Relaxed structures: amorphous As39Sb6Se55

A learned potential made each cell by melting and quenching, and set its density. DFT then relaxed only the atoms.

A cell of the glass (As31Sb5Se44), relaxed in r2SCAN-D3:
80
Lattice="13.4263 0 0 0 13.4263 0 0 0 13.4263" pbc="T T T"
As 10.748 12.952 0.027
As 7.776 2.908 0.078
As 8.943 6.687 0.114
Se 1.23 8.24 0.064
As 12.184 10.881 0.104
As 3.18 9.565 0.472
Se 0.691 4.607 0.804
Se 0.146 0.9 0.936
As 6.587 6.847 0.977
Se 10.296 9.675 1.18
Se 7.468 12.316 1.602
Se 11.014 3.714 1.944
As 9.13 2.228 2.087
Se 7.305 3.776 2.246
As 11.778 7.915 2.279
As 9.667 11.873 2.315
Se 4.214 13.19 2.477
Se 3.325 6.597 2.741
Se 3.184 2.874 2.875
Sb 12.915 2.311 3.042
Se 6.916 7.961 3.082
As 5.83 11.546 3.243
Se 13.008 9.618 3.47
Se 10.058 6.994 3.724
As 4.94 1.571 3.915
Se 0.138 6.088 3.907
Se 11.435 0.461 4.188
As 3.139 4.757 4.383
As 4.946 7.399 4.357
As 0.613 8.17 5.082
Se 9.588 10.067 5.051
Se 5.379 5.151 5.155
As 11.545 5.839 5.249
Se 6.731 12.61 5.189
Sb 0.155 12.912 5.388
As 3.413 0.798 5.679
Se 3.523 10.779 5.724
Se 9.048 3.467 5.911
As 1.152 2.924 6.49
Se 12.257 7.673 6.647
As 9.18 8.413 6.735
Se 6.737 8.503 6.717
As 6.995 2.562 6.847
As 10.22 11.648 6.79
As 4.868 12.512 6.762
Se 12.589 11.12 6.98
Se 3.504 2.653 7.208
Se 0.079 1.027 7.455
As 2.486 10.049 7.77
As 9.353 4.624 8.026
Se 7.732 0.609 8.069
Se 0.042 4.27 8.123
As 1.538 6.158 8.41
Se 9.575 10.072 8.488
Se 7.043 4.199 8.609
Se 3.933 8.396 8.682
As 6.265 9.089 8.958
Se 2.552 12.118 9.026
Se 10.567 2.93 9.253
Se 3.402 5.107 9.421
As 8.776 1.563 10.039
As 10.224 12.95 10.111
Se 6.961 7.082 10.187
Se 0.014 6.673 10.279
Sb 4.289 11.793 10.936
Sb 0.851 9.032 11.031
Se 4.791 0.926 11.078
Se 12.17 0.231 11.219
Se 1.469 2.645 11.32
Se 11.838 9.853 11.417
As 8.3 8.37 11.728
Sb 2.401 5.142 11.956
Se 8.978 12.072 12.025
Se 4.475 8.505 12.162
Se 8.994 4.623 12.311
As 3.394 1.858 12.77
Se 4.6 3.932 12.756
Se 2.488 11.653 12.796
As 13.039 2.872 13.012
As 6.501 9.064 13.347

A cell of the glass (As31Sb5Se44), relaxed in r2SCAN-D3:
80
Lattice="13.4263 0 0 0 13.4263 0 0 0 13.4263" pbc="T T T"
As 2.609 8.536 0.349
As 9.018 11.713 0.312
As 6.246 0.559 0.928
Se 6.095 2.938 1.027
Se 2.611 11.889 0.961
Se 9.257 5.341 1.203
As 0.928 10.172 1.187
Se 6.115 7.328 1.461
Se 2.403 6.523 1.646
Se 2.51 2.141 1.667
As 3.986 8.181 2.318
As 9.93 3.563 2.691
As 4.386 3.036 2.777
Se 9.184 8.897 2.896
As 0.035 3.49 3.002
As 8.915 11.188 3.078
Se 6.581 11.417 3.219
As 7.017 0.409 3.258
Se 13.194 7.9 3.538
As 0.948 10.019 3.66
Se 11.573 4.867 3.85
Se 12.343 11.338 3.906
Se 4.865 0.974 4.09
Se 12.982 1.468 4.242
Se 8.25 3.457 4.407
Se 1.7 4.58 4.413
Sb 11.193 9.114 4.65
Se 4.893 6.103 4.958
As 1.825 1.225 5.125
As 8.477 5.718 5.258
Se 7.457 8.612 6.129
Se 9.422 11.839 6.185
Sb 2.996 7.232 6.36
As 7.673 0.13 6.507
As 1.969 3.317 6.454
As 6.467 5.745 6.715
As 11.586 6.65 6.825
Se 1.639 12.965 6.826
Se 6.062 3.267 6.9
As 12.967 3.622 6.904
Sb 12.522 0.018 7.276
Se 4.196 9.409 7.263
Se 9.661 5.384 7.367
Se 0.054 9.353 7.48
Se 9.105 1.365 7.956
Se 6.527 12.128 8.106
As 8.301 8.749 8.196
Se 13.148 5.583 8.29
Se 11.322 8.617 8.274
Se 3.429 5.708 8.413
As 8.725 11.208 8.474
Se 12.622 2.146 8.734
As 7.649 3.177 8.679
As 5.348 8.647 9.193
As 0.729 10.773 9.334
As 4.492 1.176 9.503
Se 2.66 2.595 9.551
Se 12.262 12.186 9.571
As 3.356 7.452 10.046
Se 6.35 2.409 10.519
Se 4.751 10.583 10.524
Se 9.221 5.755 11.08
Se 0.216 9.425 11.266
As 11.435 6.532 11.505
Se 0.898 4.93 11.715
As 11.271 9.82 11.667
Se 4.339 0.225 11.78
Se 4.453 6.253 11.82
Se 8.06 10.539 11.834
Sb 1.947 12.642 11.982
Sb 2.58 2.958 12.336
Se 0.568 1.333 12.439
Se 11.11 2.938 12.368
As 6.328 7.65 12.534
As 5.763 10.12 12.619
As 8.968 3.961 12.658
As 12.384 4.851 13.114
Se 11.299 11.814 13.11
Se 11.206 8.111 13.331
Se 8.499 0.588 13.416

A cell of the glass (As31Sb5Se44), relaxed in r2SCAN-D3:
80
Lattice="13.4263 0 0 0 13.4263 0 0 0 13.4263" pbc="T T T"
Se 3.998 6.544 0.071
As 10.072 8.377 0.301
Se 5.8 0.883 0.363
Se 10.059 1.152 0.654
As 0.549 9.367 0.746
Se 8.253 11.659 0.767
Se 10.806 4.972 0.941
As 12.257 1.867 1.129
As 10.41 10.725 1.197
Se 7.088 4.184 1.29
Se 8 7.819 1.375
Se 2.464 3.817 1.492
Se 2.748 9.413 1.748
Sb 4.846 12.325 1.754
Se 2.588 0.145 2.232
As 2.845 6.126 2.152
As 5.923 2.364 2.263
Se 4.969 5.874 3.373
As 7.609 1.009 3.486
As 9.856 10.166 3.566
As 0.299 11.419 3.572
Se 10.157 7.739 3.795
As 1.653 9.254 3.923
Se 5.782 12.954 4.097
Se 0.063 4.209 4.155
Se 9.827 4.571 4.713
Se 11.673 11.057 4.837
Se 5.392 9.082 4.929
Se 3.473 3.085 5.033
As 3.471 10.534 5.024
As 12.081 7.611 5.188
Se 1.213 12.886 5.249
Se 7.182 2.343 5.446
As 4.455 6.894 5.47
As 11.894 5.166 5.73
As 1.783 4.586 5.804
As 9.471 2.604 6.078
Se 6.236 5.882 6.764
As 7.475 11.296 6.901
As 3.234 1.843 7.104
Se 1.436 7.963 7.154
Se 11.058 8.175 7.313
As 2.628 10.049 7.306
As 0.714 11.668 7.298
Se 12.035 0.91 7.506
Se 5.291 12.201 7.49
Se 1.328 3.18 7.778
Se 8.953 3.856 8.112
As 10.976 12.298 8.125
Se 8.53 13.114 8.304
As 4.635 5.056 8.412
Se 7.829 9.475 8.369
Se 5.021 2.713 8.529
As 5.515 8.792 8.497
As 13.032 8.524 8.659
Se 1.821 12.949 8.961
As 4.621 10.96 9.387
As 9.656 2.123 9.586
Se 12.958 6.391 9.712
Sb 13.237 1.039 9.862
Se 11.57 12.497 10.43
As 5.742 5.47 10.683
Se 5.259 7.895 10.686
Se 8.028 5.369 10.772
As 8.289 12.756 10.839
Se 11.328 3.519 10.949
Se 7.717 1.757 10.983
Se 2.11 4.391 11.15
Se 6.049 11.95 11.156
Sb 1.605 6.918 11.25
Se 9.032 9.109 11.656
Se 1.031 10.42 12.018
Se 2.862 11.787 12.339
As 3.809 4.209 12.891
Se 13.229 0.109 13.146
Sb 9.047 3.479 13.063
As 12.478 3.908 13.111
Sb 6.964 9.572 13.153
As 2.17 0.544 13.329
Se 0.093 7.16 13.407

A cell of the glass (As31Sb5Se44), relaxed in r2SCAN-D3:
80
Lattice="13.4263 0 0 0 13.4263 0 0 0 13.4263" pbc="T T T"
Se 7.083 0.896 0.105
Se 3.161 9.813 0.167
As 10.584 10.919 0.172
Se 9.261 7.482 0.486
Se 6.87 10.36 0.66
Se 1.435 13.071 0.739
Sb 9.427 1.773 0.924
Se 9.049 4.328 1.192
Se 12.747 2.177 1.39
As 11.424 7.958 1.57
Se 1.438 7.33 1.89
As 1.474 9.755 1.921
Se 4.329 4.459 1.984
As 6.063 0.004 2.109
As 5.13 6.786 2.075
Se 10.757 10.131 2.424
As 7.778 11.615 2.499
As 11.877 0.421 2.809
Se 7.307 6.474 3.131
Se 7.16 1.702 3.451
Se 3.239 10.267 3.476
Se 11.184 6.627 3.565
Sb 0.268 6.97 4.192
Se 6.585 10.309 4.186
Se 10.664 1.924 4.261
As 4.943 4.072 4.29
Se 0.23 0.183 4.454
Se 3.036 2.637 4.67
Se 13.32 9.547 4.748
Se 4.168 6.197 5.203
Sb 6.621 7.051 5.539
As 2.016 10.348 5.564
Se 8.859 12.633 5.625
As 7.134 0.954 5.777
Se 5.059 13.179 5.837
Se 9.638 9.165 5.909
As 12.34 1.52 5.95
Se 13.05 3.805 5.992
As 7.718 10.624 6.289
Se 7.59 4.765 6.355
As 3.92 1.772 6.748
As 2.082 8.123 6.74
As 10.881 6.218 7.31
Se 1.803 0.794 7.467
Sb 11.271 12.653 7.999
Se 4.052 7.899 8.098
Se 0.452 9.217 8.144
Se 2.248 4.897 8.196
As 10.204 8.497 8.198
As 0.205 3.65 8.315
As 8.785 5.371 8.351
Se 10.095 1.448 8.637
Se 8.086 7.615 8.973
Se 4.161 11.408 9.05
Se 11.997 5.262 9.211
Se 6.624 0.539 9.545
Se 9.585 11.392 9.528
As 3.671 3.594 9.719
Se 5.689 4.909 9.768
As 1.721 0.445 9.955
As 3.862 9.236 10.031
Se 13.14 12.566 9.955
As 8.901 0.197 10.34
As 1.392 9.451 10.314
As 5.786 12.022 10.719
Se 1.069 7.253 11.242
As 0.598 2.307 11.393
As 12.127 7.459 11.477
As 3.157 4.659 11.883
Se 10.291 2.397 11.959
Sb 5.772 4.455 12.391
As 9.974 4.801 12.443
As 2.397 11.781 12.395
Se 4.391 13.156 12.357
Se 12.427 9.716 12.621
As 8.718 9.495 12.769
As 12.961 0.63 12.946
Se 2.31 2.735 12.996
Se 12.243 5.553 12.985
Se 5.747 6.956 13.166

A cell of the glass (As32Sb4Se44), relaxed in r2SCAN-D3:
80
Lattice="13.415 0 0 0 13.415 0 0 0 13.415" pbc="T T T"
As 7.242 8.74 0.018
Se 5.257 12.427 0.027
As 10.939 9.806 0.246
As 5.32 7.232 0.392
Se 1.73 13.242 0.518
As 9.545 6.425 0.734
Se 8.15 4.414 0.797
Se 12.572 8.049 0.881
As 8.831 0.893 1.138
Se 2.146 8.706 1.173
As 7.085 11.472 1.331
As 3.562 12.226 1.74
Se 4.414 9.004 1.817
Se 1.045 3.403 1.944
Se 11.06 1.158 1.978
Se 8.441 8.19 2.042
Se 11.464 11.127 2.193
As 1.4 1.094 2.573
As 12.711 9.226 3.004
Se 7.674 13.228 2.974
Se 3.776 0.826 3.079
Se 4.293 5.16 3.626
Se 7.02 2.965 4.067
As 12.062 5.908 4.137
As 6.659 5.373 4.2
Se 10.026 4.581 4.251
Se 10.997 8.074 4.266
Sb 10.655 1.157 4.585
As 3.025 9.905 4.588
Se 1.898 7.838 4.776
Se 13.019 2.197 5.041
As 3.664 3.36 5.048
Se 11.491 12.319 5.501
Sb 9.25 10.849 5.663
As 4.059 8.04 5.898
Se 7.288 8.465 6.028
Se 1.193 10.806 6.012
As 5.89 2.886 6.194
As 12.748 5.907 6.48
As 9.897 3.874 6.564
Se 6.492 5.2 6.599
Se 2.59 4.782 6.707
As 12.356 3.507 6.948
Se 7.791 12.65 6.927
As 10.393 6.211 7.266
Se 3.532 0.101 7.483
As 6.086 11.042 7.533
As 1.254 12.784 7.56
Se 10.279 9.789 7.799
As 1.19 9.132 7.936
As 8.333 8.319 8.125
Se 3.559 8.786 8.146
As 2.143 3.198 8.454
As 4.698 12.234 9.216
Se 0.997 11.14 9.305
Se 6.959 9.883 9.424
Se 4.262 3.659 9.541
Se 0.668 4.637 9.706
Se 10.799 5.925 9.657
As 9.813 3.758 9.852
Se 6.256 0.468 9.951
As 12.099 1.843 9.952
Se 10.563 13.392 10.042
Se 7.499 3.932 10.268
As 2.42 6.052 10.629
Se 0.823 7.943 10.809
Se 0.466 0.481 10.924
Sb 4.298 1.629 11.186
Se 4.566 8.021 11.654
Se 12.333 10.582 11.796
As 10.871 2.827 11.947
As 11.911 12.902 12.002
Se 8.716 7.358 12.071
Sb 2.471 9.535 12.102
As 6.561 4.677 12.429
Se 12.208 4.634 12.788
As 0.949 3.467 12.954
Se 2.389 5.366 12.953
Se 5.526 2.655 13.223
Se 8.809 12.18 13.228

A cell of the glass (As31Sb5Se44), relaxed in r2SCAN-D3:
80
Lattice="13.4263 0 0 0 13.4263 0 0 0 13.4263" pbc="T T T"
Se 1.137 6.949 0.035
Se 3.29 3.867 0.102
As 10.421 4.504 0.223
As 13.359 1.995 0.363
Se 8.382 10.976 0.472
Se 4.824 7.927 1.112
Se 12.356 11.775 1.214
Se 6.528 2.061 1.252
As 10.627 7.972 1.423
As 1.433 3.516 1.642
As 2.745 6.834 1.771
Sb 10.39 13.417 1.772
Se 8.28 7.84 1.924
As 3.771 0.391 1.959
Se 11.288 5.738 2.135
Se 2.799 11.603 2.094
Se 11.911 2.076 2.262
As 7.489 3.948 2.441
Se 1.509 8.598 2.924
Se 2.237 1.828 3.155
Se 11.127 9.277 3.388
Se 6.339 11.776 3.489
Se 9.122 2.821 3.827
Se 5.469 4 3.756
Sb 4.194 10.235 3.827
Se 5.215 0.354 3.913
As 8.609 6.549 3.901
Se 0.301 7.255 4.47
Se 6.615 7.493 4.896
As 1.794 5.443 5.04
Se 10.31 7.851 5.093
Se 13.205 4.188 5.426
Se 10.418 13.304 5.599
As 7.777 2.375 5.737
As 5.734 5.415 5.687
Se 3.402 11.468 6.018
Se 3.713 7.911 6.224
Se 2.965 2.4 6.382
As 9.04 11.453 6.417
As 0.558 2.282 6.705
Se 7.778 4.62 6.678
As 9.832 1.737 6.996
As 2.217 9.619 7.042
As 2.686 5.992 7.303
Se 12.018 9.895 7.321
Se 7.145 12.643 7.257
As 8.322 8.538 8.006
Se 9.977 6.716 8.249
Se 0.761 7 8.308
Se 0.988 12.868 8.274
As 10.544 11.49 8.4
As 8.516 0.505 8.742
As 3.188 2.721 8.801
Se 0.833 3.149 8.993
Se 6.216 8.078 9.11
As 11.522 8.357 9.146
As 7.003 2.428 9.21
Sb 3.277 0.051 9.31
Se 3.134 9.792 9.29
As 9.561 9.707 9.832
Se 9.013 3.485 10.015
As 1.808 8.024 10.255
Sb 13.309 0.071 10.553
As 8.191 5.677 10.759
Se 3.612 6.437 10.763
Se 6.309 11.334 10.753
Se 13.071 10.91 11.032
Se 6.053 1.476 11.272
As 6.688 9.01 11.314
Se 2.212 0.431 11.648
As 1.933 5.159 11.984
Se 10.209 6.25 11.979
As 9.518 11.929 12.009
Se 12.366 3.75 12.426
Se 6.586 5.032 12.436
As 7.537 2.797 12.637
As 4.564 9.351 12.628
Se 10.103 0.713 12.737
As 11.483 10.543 12.768
Sb 5.875 11.653 13.278
